Relaxed structures from a DFT study of an N vacancy near the interface of Si3N4 on the polar faces of Al0.25Ga0.75N

They can include metastable forms and reference structures, such as a clean host or a free molecule. Learned potentials proposed many of the starting structures, and made any amorphous part.

A periodic cell (Al20Ga55H21N145Si50, charge +2, net moment 1 μB), relaxed in r2SCAN:
291
Lattice="11.4786 0 0 -0.4415 11.4701 0 -0.3003 -0.2072 23.7841" pbc="T T T"
H 7.328 10.25 0.005
N 10.156 1.202 0.464
N -0.025 6.622 0.601
N 9.139 4.404 0.712
N 6.949 1.981 0.758
N 3.791 2.724 0.824
N 0.716 3.526 0.828
N 6.039 5.032 0.82
N 2.085 8.899 0.848
N 10.526 9.678 0.824
N 4.255 11.089 0.757
N 1.598 0.422 0.896
N 3.059 5.817 0.915
N 8.266 7.365 0.927
N 5.205 8.048 0.913
N 7.442 10.414 0.994
Ga 8.69 2.491 1.27
Al 9.219 10.966 1.329
Ga 6.509 0.271 1.406
Ga 3.312 0.902 1.439
Al 0.373 1.677 1.355
Ga 5.653 3.178 1.422
Ga 10.911 4.852 1.446
Ga 1.76 7.055 1.409
Ga 10.089 7.872 1.382
Al 0.805 10.197 1.413
Ga 2.55 4.112 1.467
Ga 7.795 5.571 1.481
Al 4.712 6.281 1.477
Ga 3.865 9.337 1.498
Ga 6.947 8.63 1.558
N 9.204 10.938 3.234
N 0.336 1.753 3.261
N 8.763 2.51 3.255
N 10.94 4.838 3.337
N 10.074 7.844 3.314
N 0.837 10.083 3.316
N 6.504 0.201 3.35
N 3.462 0.955 3.373
N 5.638 3.313 3.362
N 2.552 4.06 3.403
N 7.8 5.545 3.387
N 4.789 6.328 3.382
N 1.71 7.111 3.382
N 3.872 9.323 3.415
N 6.922 8.61 3.455
Ga 1.661 0.445 3.933
Ga 10.078 1.24 3.949
Ga 6.972 2.002 3.942
Ga 10.527 9.655 3.944
Ga 3.877 2.751 3.994
Ga 0.786 3.51 3.981
Ga 9.174 4.28 3.973
Al 6.059 5.054 3.984
Al 3.015 5.828 3.952
Ga -0.058 6.607 4.011
Ga 8.304 7.342 3.999
Al 5.189 8.079 4.022
Al 2.113 8.862 4.001
Ga 7.431 10.433 3.974
Ga 4.322 11.144 4.03
N 1.681 0.456 5.893
N 10.087 1.224 5.893
N 6.977 1.95 5.901
N 3.883 2.746 5.929
N 0.764 3.537 5.926
N 9.239 4.294 5.91
N 6.093 5.039 5.862
N 2.984 5.839 5.861
N 8.322 7.356 5.923
N 5.178 8.127 5.896
N 2.151 8.851 5.897
N 10.525 9.649 5.886
N 7.41 10.452 5.918
N -0.045 6.554 5.951
N 4.359 11.126 5.976
Al 6.537 0.207 6.533
Ga 8.751 2.493 6.519
Ga 5.661 3.254 6.534
Ga 2.558 4.045 6.53
Al 10.971 4.796 6.53
Ga 7.861 5.552 6.506
Ga 4.765 6.317 6.523
Al 1.709 7.095 6.497
Ga 10.1 7.871 6.54
Ga 6.965 8.64 6.51
Al 3.882 9.363 6.525
Ga 9.2 10.913 6.544
Ga 3.444 0.957 6.56
Ga 0.374 1.731 6.565
Ga 0.822 10.142 6.555
N 6.538 0.208 8.434
N 10.991 4.782 8.424
N 7.829 5.547 8.437
N 1.725 7.094 8.381
N 6.948 8.619 8.45
N 3.923 9.323 8.413
N 3.425 0.991 8.517
N 0.42 1.69 8.533
N 8.76 2.495 8.456
N 5.638 3.277 8.487
N 2.613 3.998 8.485
N 4.832 6.311 8.476
N 10.104 7.906 8.478
N 0.848 10.186 8.524
N 9.213 10.91 8.492
Ga 9.197 4.304 9.033
Al 6.112 5.026 9.048
Ga -0.038 6.598 9.021
Ga 8.315 7.351 9.019
Al 5.227 8.086 9.027
Ga 10.088 1.229 9.108
Ga 6.987 1.988 9.089
Al 3.908 2.744 9.082
Ga 0.842 3.507 9.128
Ga 3.025 5.812 9.074
Ga 2.156 8.852 9.109
Ga 7.431 10.4 9.078
Ga 4.313 11.127 9.058
Al 1.726 0.447 9.164
Ga 10.561 9.688 9.183
N 6.143 4.994 10.942
N -0.007 6.637 10.943
N 8.352 7.367 10.932
N 5.228 8.084 10.915
N 3.929 2.743 10.976
N 9.201 4.304 10.958
N 2.979 5.838 11.018
N 7.447 10.4 11.039
N 4.278 11.042 11.001
N 1.717 0.447 11.099
N 10.081 1.288 11.053
N 7.059 1.966 11.062
N 0.83 3.481 11.133
N 2.193 8.8 11.079
N 10.572 9.749 11.205
Ga 10.977 4.859 11.505
Ga 4.796 6.269 11.536
Ga 6.484 0.153 11.576
Al 0.365 1.688 11.64
Al 8.802 2.571 11.582
Ga 5.692 3.219 11.605
Ga 7.872 5.609 11.597
Ga 10.108 7.896 11.588
Ga 7 8.591 11.56
Al 3.943 9.261 11.593
Ga 3.509 0.965 11.688
Ga 2.634 4.043 11.716
Al 1.684 7.06 11.654
Ga 9.144 11.016 11.739
Ga 0.955 10.109 11.851
H 0.241 1.411 13.211
H 3.87 1.158 13.296
N 6.099 -0.037 13.407
N 8.971 2.938 13.4
N 10.808 5.207 13.432
N 5.04 6.115 13.435
N 8.093 5.763 13.53
N 1.416 7.136 13.532
N 10.01 7.824 13.489
N 7.009 8.292 13.459
N 3.063 4.211 13.564
N 4.08 8.684 13.551
N 5.633 3.129 13.695
N 9.026 -0.022 13.8
H 0.017 4.534 13.813
N 1.601 9.814 13.82
H 6.613 3.341 13.911
Si 9.179 4.563 13.948
H 4.28 9.626 13.931
Si 8.42 7.416 14.01
Si 5.517 7.619 14.024
H 0.516 2.571 14.109
Si -0.199 6.838 14.073
Si 4.636 4.637 14.154
Si 2.41 8.327 14.283
H 9.317 10.933 14.332
Si 5.574 1.316 14.386
Si 6.957 11.172 14.471
Si 8.843 1.696 14.557
N 0.624 3.32 14.814
Si 2.24 3.836 14.975
N 7.253 1.37 15.121
Si 0.914 10.545 15.124
N 1.524 0.748 15.404
N 9.333 4.289 15.613
N 10.685 10.551 15.558
N 3.395 2.701 15.669
N 5.715 7.649 15.746
N 8.5 7.866 15.725
N 4.653 0.429 15.769
N 10.138 1.778 15.751
N 6.586 10.178 15.791
Si 10.743 3.375 15.886
N 4.775 4.81 15.902
N -0.366 6.757 15.853
N 2.064 5.258 16.007
N 2.832 8.03 15.99
Si -0.102 0.714 16.138
Si 3.033 1.148 16.125
H 9.175 5.021 16.296
Si 7.059 8.596 16.271
Si 4.399 7.934 16.721
Si 4.548 3.34 16.787
Si 0.634 5.69 16.818
Si 9.813 7.494 16.775
N 1.305 9.98 16.79
Si 5.264 10.859 16.77
H 6.403 2.054 16.867
Si 3.479 5.404 16.936
Si -0.35 10.101 17.171
N -0.072 4.085 17.278
Si 2.521 9.094 17.442
N 4.244 9.555 17.426
N 5.704 2.381 17.549
H 6.592 5.925 17.658
N 2.596 1.362 17.783
N 10.41 8.764 17.843
N -0.141 0.22 17.873
N 9.248 6.352 17.9
N 4.051 6.694 17.909
N 6.867 0.146 18.017
N 3.469 4.037 17.994
N 7.064 8.787 17.993
H 2.032 0.628 18.185
H 9.212 2.44 18.261
Si 7.701 6.039 18.604
Si 2.668 2.764 18.725
Si 7.378 10.379 18.707
Si -0.362 3.553 18.846
N 9.952 2.283 18.941
Si 5.97 1.334 18.97
N 1.976 8.773 19.24
Si 10.375 0.616 19.271
N 8.987 10.595 19.343
N 8.43 4.761 19.532
Si 9.845 5.998 19.491
Si 6.409 8.241 19.543
Si 10.102 9.137 19.502
Si 4.296 6.362 19.618
N 1.162 3.076 19.721
N -0.262 5.075 19.692
N 4.937 0.061 19.775
N 5.374 5.003 20.036
N 3.651 2.447 20.06
N 7.365 6.993 20.083
N 4.797 8.023 20.073
N 6.57 9.852 20.142
N 6.362 2.607 20.172
N 2.542 5.976 20.2
N 9.853 7.603 20.203
N 2.088 0.36 20.324
Si 7.103 4.171 20.406
Si 1.788 7.484 20.361
Si 1.629 10.125 20.427
N -0.095 9.833 20.501
Si 3.722 0.843 20.62
Si 4.848 3.46 20.6
Si 1.2 4.805 20.554
Si 4.729 9.848 20.612
Si 1.059 1.568 20.945
N 10.942 0.91 21.02
H -0.512 10.604 21.037
Si 8.573 7.435 21.342
N 3.058 9.891 21.48
H 0.128 8.334 21.565
N 0.685 7.479 21.688
Si 7.185 10.173 21.751
N 8.298 0.348 21.988
N 7.278 4.35 22.133
N 0.71 4.884 22.202
N 9.503 6.012 22.188
N 8.15 8.832 22.159
N 5.453 10.204 22.218
N 3.999 0.966 22.302
N 1.63 2.374 22.335
N 4.475 3.685 22.271
H 7.508 0.888 22.368
Si 9.753 1.268 22.403
N 10.069 3.056 22.366
H 5.417 6.161 22.444
Si -0.248 6.266 22.624
Si 8.903 4.396 22.743
Si 3.984 10.86 22.807
Si 3.396 2.449 22.895
Si 0.314 3.375 22.901
Si 5.703 4.775 22.873
H 1.85 8.658 23.612
H 10.165 9.447 23.586
H 7.901 7.292 23.702
H 4.938 7.883 23.677

A periodic cell (Al20Ga55H21N145Si50, charge +2, net moment 1 μB), relaxed in r2SCAN:
291
Lattice="11.4786 0 0 -0.4415 11.4701 0 -0.3003 -0.2072 23.7841" pbc="T T T"
H 7.366 10.402 0.014
N 10.189 1.205 0.46
N 0.01 6.633 0.615
N 9.162 4.412 0.666
N 6.969 1.968 0.758
N 3.808 2.722 0.844
N 0.738 3.535 0.82
N 6.07 5.027 0.789
N 10.575 9.689 0.829
N 1.646 0.438 0.924
N 3.089 5.831 0.916
N 8.303 7.379 0.907
N 5.246 8.063 0.904
N 2.146 8.933 0.851
N 4.386 11.158 0.901
N 7.498 10.437 1.013
Ga 8.725 2.517 1.243
Al 9.277 10.975 1.341
Al 0.406 1.693 1.354
Ga 5.678 3.19 1.42
Ga 10.93 4.868 1.425
Ga 7.827 5.58 1.449
Ga 1.793 7.079 1.4
Ga 10.126 7.879 1.376
Al 0.851 10.21 1.421
Ga 3.338 0.931 1.502
Ga 2.564 4.132 1.466
Al 4.749 6.286 1.457
Ga 6.993 8.642 1.539
Ga 3.916 9.346 1.507
Ga 6.638 0.307 1.564
N 8.782 2.523 3.24
N 9.237 10.947 3.244
N 0.358 1.765 3.263
N 10.96 4.848 3.322
N 10.098 7.856 3.312
N 0.866 10.095 3.325
N 6.555 0.219 3.45
N 3.488 0.969 3.416
N 5.662 3.322 3.362
N 2.573 4.072 3.402
N 7.822 5.556 3.364
N 4.817 6.341 3.369
N 1.736 7.127 3.378
N 6.951 8.625 3.443
N 3.904 9.339 3.422
Ga 1.675 0.456 3.948
Ga 10.098 1.256 3.95
Al 3.039 5.842 3.943
Ga 10.557 9.661 3.949
Ga 7.005 2.04 3.982
Ga 3.899 2.773 4.009
Ga 0.803 3.525 3.977
Ga 9.196 4.294 3.961
Al 6.083 5.068 3.975
Ga -0.034 6.616 4.001
Ga 8.327 7.349 3.989
Al 5.219 8.089 4.019
Al 2.14 8.872 4.004
Ga 7.48 10.426 4.01
Ga 4.346 11.153 4.06
N 1.691 0.468 5.903
N 10.097 1.236 5.894
N 6.991 1.969 5.926
N 3.896 2.76 5.938
N 0.775 3.547 5.922
N 9.25 4.303 5.901
N 6.105 5.048 5.854
N 2.998 5.849 5.854
N -0.032 6.563 5.943
N 8.333 7.363 5.915
N 5.194 8.136 5.891
N 2.166 8.861 5.898
N 10.54 9.658 5.889
N 7.43 10.455 5.942
N 4.371 11.136 5.996
Al 6.551 0.217 6.544
Ga 8.767 2.506 6.529
Ga 5.669 3.271 6.548
Ga 2.567 4.058 6.531
Al 10.981 4.805 6.524
Ga 7.871 5.56 6.501
Ga 4.776 6.325 6.519
Al 1.72 7.102 6.492
Ga 10.111 7.878 6.534
Ga 6.977 8.643 6.517
Al 3.896 9.369 6.529
Ga 3.453 0.971 6.57
Ga 0.383 1.744 6.569
Ga 0.834 10.15 6.559
Ga 9.218 10.924 6.554
N 6.538 0.216 8.441
N 10.989 4.789 8.417
N 7.826 5.551 8.431
N 1.725 7.098 8.376
N 3.925 9.33 8.413
N 3.424 1.001 8.525
N 0.417 1.699 8.535
N 8.76 2.502 8.463
N 5.634 3.284 8.497
N 2.61 4.005 8.485
N 4.83 6.315 8.471
N 10.102 7.913 8.472
N 6.945 8.624 8.452
N 0.849 10.195 8.524
N 9.213 10.919 8.498
Ga 9.196 4.311 9.03
Al 6.108 5.033 9.05
Ga -0.041 6.603 9.012
Ga 8.312 7.356 9.011
Al 5.222 8.088 9.026
Ga 10.087 1.237 9.117
Ga 6.983 1.996 9.097
Al 3.902 2.755 9.095
Ga 0.84 3.516 9.129
Ga 3.023 5.816 9.075
Ga 2.156 8.858 9.101
Ga 7.429 10.407 9.082
Ga 4.311 11.134 9.061
Al 1.722 0.456 9.168
Ga 10.56 9.696 9.181
N 6.128 4.997 10.942
N -0.024 6.641 10.933
N 8.334 7.371 10.92
N 5.208 8.081 10.91
N 3.91 2.754 10.99
N 9.188 4.305 10.953
N 2.966 5.838 11.019
N 7.431 10.404 11.04
N 4.262 11.046 11.002
N 1.7 0.456 11.101
N 10.068 1.293 11.06
N 7.042 1.97 11.069
N 0.816 3.489 11.129
N 2.18 8.803 11.063
N 10.558 9.757 11.196
Ga 10.962 4.863 11.499
Ga 4.781 6.267 11.542
Ga 6.976 8.593 11.549
Ga 6.467 0.156 11.585
Al 0.352 1.699 11.645
Al 8.784 2.574 11.585
Ga 5.676 3.224 11.617
Ga 7.857 5.61 11.581
Al 1.669 7.067 11.634
Ga 10.088 7.905 11.564
Al 3.927 9.263 11.589
Ga 3.492 0.968 11.692
Ga 2.611 4.051 11.737
Ga 9.126 11.02 11.744
Ga 0.942 10.112 11.839
H 0.224 1.464 13.219
H 3.838 1.161 13.301
N 6.066 -0.04 13.412
N 8.931 2.943 13.4
N 10.781 5.21 13.424
N 5.001 6.101 13.444
N 6.965 8.282 13.44
N 8.063 5.76 13.508
N 1.389 7.144 13.504
N 9.97 7.831 13.462
N 4.053 8.682 13.539
N 2.998 4.223 13.602
N 5.586 3.129 13.705
N 8.985 -0.013 13.803
H -0.014 4.548 13.826
N 1.576 9.82 13.782
H 6.562 3.348 13.934
Si 9.148 4.566 13.94
H 4.258 9.622 13.922
Si -0.226 6.855 14.024
Si 8.377 7.411 13.973
Si 5.479 7.61 14.023
H 0.456 2.619 14.155
Si 4.587 4.63 14.177
Si 2.384 8.329 14.267
H 9.283 10.952 14.338
Si 5.534 1.31 14.392
Si 6.92 11.172 14.483
Si 8.795 1.706 14.562
N 0.565 3.35 14.879
Si 2.189 3.844 15.024
N 7.208 1.371 15.13
Si 0.881 10.573 15.07
N 1.488 0.776 15.368
N 10.646 10.585 15.509
N 9.286 4.316 15.608
N 3.344 2.706 15.701
N 5.674 7.636 15.742
N 8.443 7.85 15.685
N 4.599 0.421 15.761
N 10.087 1.794 15.751
N -0.392 6.806 15.799
N 6.543 10.164 15.792
Si 10.666 3.391 15.943
N 4.728 4.791 15.925
N 2.795 7.998 15.961
Si -0.137 0.742 16.102
Si 2.986 1.144 16.128
N 2.011 5.283 16.077
H 9.086 5.036 16.287
Si 7.014 8.577 16.273
Si 9.76 7.525 16.697
Si 4.357 7.91 16.725
N 1.274 9.986 16.699
Si 4.503 3.325 16.823
Si 0.526 5.705 16.765
Si 5.192 10.824 16.757
H 6.344 2.03 16.944
Si 3.451 5.394 16.971
Si -0.366 10.125 17.112
N -0.135 4.149 17.312
Si 2.436 9.047 17.397
N 4.187 9.526 17.407
N 5.615 2.331 17.604
H 6.83 6.045 17.706
N -0.156 0.243 17.84
N 2.539 1.347 17.79
N 10.336 8.807 17.779
N 9.389 6.343 17.881
N 4.036 6.671 17.919
N 6.758 0.095 18.03
N 3.417 4.025 18.03
N 7.085 8.765 17.989
H 1.926 0.633 18.154
Si 2.615 2.745 18.748
Si 7.928 5.835 18.678
Si 7.305 10.358 18.702
H 9.052 2.768 18.849
N 9.991 2.341 18.944
Si -0.375 3.645 18.909
Si 5.876 1.252 19.006
N 1.825 8.686 19.022
Si 10.563 6.567 19.083
Si 10.345 0.677 19.228
N 8.236 4.325 19.273
N 8.917 10.675 19.289
Si 10.038 9.277 19.441
Si 6.534 8.11 19.537
Si 4.313 6.283 19.623
N -0.171 5.202 19.713
N 4.869 -0.093 19.834
N 1.152 3.108 19.752
N 5.332 4.895 20.039
N 3.602 2.367 20.075
N 7.542 6.867 20.074
N 9.97 7.732 20.146
N 4.917 7.897 20.074
N 6.572 9.756 20.152
Si 1.544 10.058 20.162
N 6.25 2.436 20.268
Si 7.028 4.011 20.323
N 2.643 6.104 20.33
N 2.096 0.287 20.384
N -0.142 9.921 20.355
Si 3.704 0.773 20.637
Si 4.794 3.381 20.628
Si 1.295 4.947 20.594
Si 2.119 7.761 20.624
Si 4.675 9.675 20.594
Si 1.063 1.548 20.949
H -0.481 10.707 20.925
N 10.944 0.895 21.02
N 2.858 9.329 21.181
Si 8.719 7.346 21.288
H 0.176 8.363 21.657
Si 7.257 10.082 21.718
N 0.739 7.515 21.755
N 8.325 0.279 21.993
N 7.292 4.295 22.066
N 8.24 8.764 22.098
N 0.758 4.895 22.223
N 9.561 6.017 22.193
N 5.435 10.117 22.224
H 7.52 0.848 22.278
N 3.993 0.893 22.334
N 10.098 3.047 22.346
N 4.464 3.627 22.299
Si 9.78 1.249 22.395
N 1.641 2.34 22.351
H 5.409 6.116 22.405
Si -0.192 6.295 22.627
Si 8.923 4.4 22.674
Si 5.73 4.738 22.831
Si 3.368 2.425 22.923
Si 0.334 3.381 22.887
Si 4.367 11.1 23.043
H 1.9 8.706 23.613
H 10.219 9.458 23.589
H 7.959 7.31 23.68
H 4.966 7.906 23.667

A periodic cell (Al20Ga55H21N145Si50, net moment 1 μB), relaxed in r2SCAN:
291
Lattice="11.4786 0 0 -0.4415 11.4701 0 -0.3003 -0.2072 23.7841" pbc="T T T"
H 7.434 10.49 0.037
N 10.236 1.224 0.487
N 0.055 6.637 0.595
N 9.213 4.444 0.681
N 6.101 5.061 0.743
N 3.866 2.745 0.843
N 0.775 3.55 0.841
N 2.182 8.947 0.837
N 10.616 9.705 0.831
N 7.059 2.075 0.884
N 3.126 5.843 0.925
N 8.336 7.404 0.896
N 5.28 8.092 0.897
N 4.429 11.189 0.922
N 1.686 0.453 0.977
N 7.559 10.465 1.038
Ga 8.814 2.56 1.279
Ga 10.166 7.888 1.348
Al 0.449 1.708 1.366
Ga 5.714 3.246 1.433
Ga 10.982 4.899 1.423
Ga 7.857 5.605 1.426
Al 4.787 6.32 1.429
Ga 1.829 7.1 1.37
Al 0.893 10.219 1.417
Al 9.327 11 1.354
Ga 6.674 0.355 1.546
Ga 3.411 0.922 1.476
Ga 2.606 4.137 1.452
Ga 7.026 8.677 1.521
Ga 3.957 9.409 1.47
N 0.388 1.786 3.28
N 8.837 2.551 3.284
N 10.991 4.873 3.327
N 10.127 7.872 3.3
N 0.894 10.104 3.329
N 9.277 10.969 3.262
N 3.521 0.993 3.417
N 5.682 3.359 3.381
N 2.6 4.091 3.398
N 7.846 5.577 3.353
N 4.849 6.365 3.356
N 1.765 7.146 3.366
N 6.98 8.65 3.436
N 3.931 9.36 3.413
N 6.596 0.249 3.456
Ga 1.713 0.473 3.926
Al 3.068 5.863 3.919
Ga 10.588 9.673 3.942
Ga 10.136 1.274 3.967
Ga 7.038 2.069 3.965
Ga 3.922 2.791 4.003
Ga 0.832 3.547 3.972
Ga 9.228 4.326 3.963
Al 6.108 5.098 3.973
Ga -0.003 6.64 3.989
Ga 8.352 7.372 3.97
Al 5.243 8.116 3.999
Al 2.175 8.888 3.99
Ga 7.508 10.453 3.999
Ga 4.381 11.175 4.039
N 3.014 5.868 5.843
N 1.708 0.483 5.897
N 10.115 1.251 5.913
N 7.005 1.993 5.925
N 3.908 2.779 5.94
N 0.791 3.567 5.923
N 9.265 4.328 5.908
N 6.12 5.072 5.856
N -0.015 6.581 5.939
N 8.349 7.382 5.907
N 5.209 8.154 5.881
N 2.183 8.875 5.893
N 10.556 9.672 5.888
N 7.446 10.473 5.941
N 4.387 11.154 5.991
Al 6.564 0.237 6.532
Ga 8.779 2.525 6.524
Ga 5.681 3.289 6.54
Ga 2.582 4.077 6.525
Al 10.996 4.825 6.52
Ga 7.884 5.582 6.497
Ga 4.786 6.347 6.51
Al 1.736 7.119 6.484
Ga 10.126 7.894 6.527
Ga 6.99 8.662 6.505
Al 3.91 9.389 6.516
Ga 0.851 10.166 6.549
Ga 3.469 0.987 6.562
Ga 0.403 1.76 6.566
Ga 9.232 10.936 6.553
N 6.538 0.231 8.434
N 10.991 4.803 8.412
N 7.825 5.567 8.428
N 1.727 7.11 8.371
N 6.943 8.639 8.444
N 3.925 9.344 8.403
N 3.424 1.018 8.524
N 0.419 1.714 8.533
N 8.759 2.515 8.462
N 5.629 3.3 8.494
N 2.61 4.021 8.482
N 4.826 6.33 8.467
N 10.105 7.925 8.466
N 0.849 10.207 8.519
N 9.214 10.928 8.498
Ga 9.197 4.326 9.023
Al 6.104 5.047 9.045
Ga -0.041 6.615 9.011
Ga 8.312 7.373 9.004
Al 5.218 8.103 9.02
Ga 10.088 1.248 9.111
Ga 6.977 2.011 9.092
Al 3.896 2.771 9.102
Ga 0.84 3.53 9.129
Ga 3.019 5.827 9.08
Ga 2.156 8.871 9.097
Ga 7.426 10.422 9.078
Ga 4.309 11.148 9.056
Al 1.72 0.468 9.166
Ga 10.561 9.707 9.183
N 9.176 4.315 10.942
N 6.112 5.008 10.935
N -0.038 6.645 10.93
N 8.323 7.388 10.909
N 5.19 8.091 10.902
N 3.887 2.774 11.002
N 2.948 5.843 11.024
N 7.413 10.417 11.037
N 4.245 11.056 10.995
N 1.679 0.463 11.091
N 10.053 1.298 11.053
N 7.02 1.984 11.062
N 0.8 3.499 11.124
N 2.166 8.809 11.057
N 10.545 9.764 11.196
Ga 10.947 4.869 11.509
Ga 4.764 6.275 11.54
Ga 6.96 8.602 11.544
Ga 6.446 0.169 11.587
Al 0.336 1.71 11.646
Al 8.767 2.581 11.568
Ga 5.655 3.238 11.63
Ga 7.844 5.626 11.564
Al 1.649 7.075 11.643
Ga 10.078 7.91 11.574
Al 3.91 9.272 11.591
Ga 3.466 0.977 11.701
Ga 2.578 4.063 11.776
Ga 0.93 10.119 11.845
Ga 9.11 11.027 11.75
H 0.205 1.501 13.22
H 3.737 1.144 13.29
N 6.04 -0.014 13.411
N 8.902 2.94 13.373
N 10.753 5.194 13.427
N 4.963 6.1 13.438
N 6.935 8.278 13.424
N 8.036 5.769 13.479
N 1.355 7.146 13.503
N 9.951 7.819 13.46
N 4.025 8.685 13.532
N 5.527 3.141 13.72
N 2.898 4.266 13.656
N 8.962 -0.013 13.791
N 1.553 9.828 13.77
H -0.058 4.532 13.857
Si 9.107 4.562 13.916
H 4.225 9.619 13.93
H 6.495 3.389 13.959
Si 8.352 7.416 13.97
Si 5.45 7.609 14.021
Si -0.253 6.837 14.061
Si 4.501 4.651 14.197
H 0.393 2.642 14.255
Si 2.35 8.325 14.273
H 9.266 10.967 14.342
Si 5.532 1.325 14.426
Si 8.774 1.71 14.544
Si 6.897 11.175 14.483
N 0.491 3.372 14.976
N 7.196 1.379 15.127
Si 2.111 3.883 15.116
Si 0.858 10.604 15.051
N 1.474 0.805 15.349
N 10.625 10.635 15.478
N 9.156 4.309 15.582
N 10.031 1.804 15.748
N 3.312 2.735 15.722
N 5.649 7.638 15.731
N 8.409 7.865 15.671
N 4.586 0.446 15.758
N -0.433 6.783 15.799
N 6.52 10.173 15.79
N 4.644 4.833 15.927
Si 10.553 3.419 15.997
N 2.761 7.968 15.951
Si -0.154 0.786 16.097
Si 2.965 1.166 16.133
H 9 5.089 16.206
N 1.871 5.229 16.259
Si 6.983 8.583 16.275
Si 9.751 7.559 16.674
Si 4.326 7.895 16.721
N 1.248 9.994 16.657
Si 4.502 3.35 16.825
Si 5.168 10.827 16.773
H 6.383 2.055 16.937
Si 3.372 5.382 17.036
Si 0.379 5.73 16.975
Si -0.391 10.162 17.085
N 11.031 4.136 17.439
Si 2.398 9.048 17.377
N 4.148 9.522 17.358
N 5.648 2.368 17.575
H 6.824 5.971 17.731
N 10.299 8.857 17.728
N -0.167 0.276 17.822
N 2.522 1.328 17.785
N 9.391 6.4 17.865
N 4.031 6.663 17.922
N 7.041 8.753 17.986
N 6.691 0.087 18.057
H 1.855 0.65 18.123
N 3.467 4.007 18.078
H 8.744 2.172 18.61
Si 7.975 5.959 18.655
Si 7.279 10.353 18.727
Si 2.695 2.692 18.793
Si 10.118 3.882 18.92
Si 5.764 1.275 19.031
N 9.682 2.197 19.003
Si 10.762 6.531 18.98
N 1.803 8.684 18.982
N 8.425 4.414 19.247
Si 10.345 0.642 19.25
N 8.92 10.649 19.284
Si 10.056 9.249 19.419
Si 4.305 6.227 19.615
Si 6.527 8.096 19.557
N 3.981 2.148 19.842
N -0.386 5.048 19.824
N 1.432 3.053 19.915
N 4.44 11.205 19.907
N 5.447 4.847 19.99
N 7.567 6.861 20.08
N 10.044 7.687 20.074
N 4.926 7.826 20.097
N 6.445 2.424 20.24
N 6.62 9.704 20.174
Si 1.57 10.029 20.164
Si 7.156 3.994 20.302
N 2.598 6.023 20.255
N -0.13 9.931 20.325
N 2.134 0.272 20.41
Si 1.201 4.741 20.494
Si 4.938 3.314 20.594
Si 2.097 7.685 20.569
Si 3.762 0.658 20.689
Si 4.637 9.572 20.697
Si 1.126 1.579 20.941
H -0.46 10.711 20.901
N 10.983 0.927 20.995
Si 8.816 7.329 21.247
N 2.835 9.216 21.168
N 0.744 7.473 21.726
H 0.197 8.332 21.662
Si 7.278 10.005 21.74
N 8.382 0.211 22.047
N 7.362 4.306 22.038
N 8.323 8.717 22.093
N 4.505 3.594 22.235
N 0.795 4.846 22.198
N 9.599 6.004 22.202
H 5.438 6.107 22.339
N 5.466 9.983 22.264
H 7.577 0.736 22.424
N 4.04 0.874 22.353
Si 9.813 1.235 22.384
N 1.671 2.269 22.429
N 10.124 3.031 22.372
Si -0.147 6.247 22.586
Si 8.981 4.402 22.689
Si 5.764 4.736 22.775
Si 3.415 2.388 22.92
Si 0.383 3.36 22.902
Si 5.2 -0.162 23.104
H 1.945 8.74 23.597
H 10.247 9.479 23.592
H 8.001 7.348 23.665
H 5.009 7.978 23.662
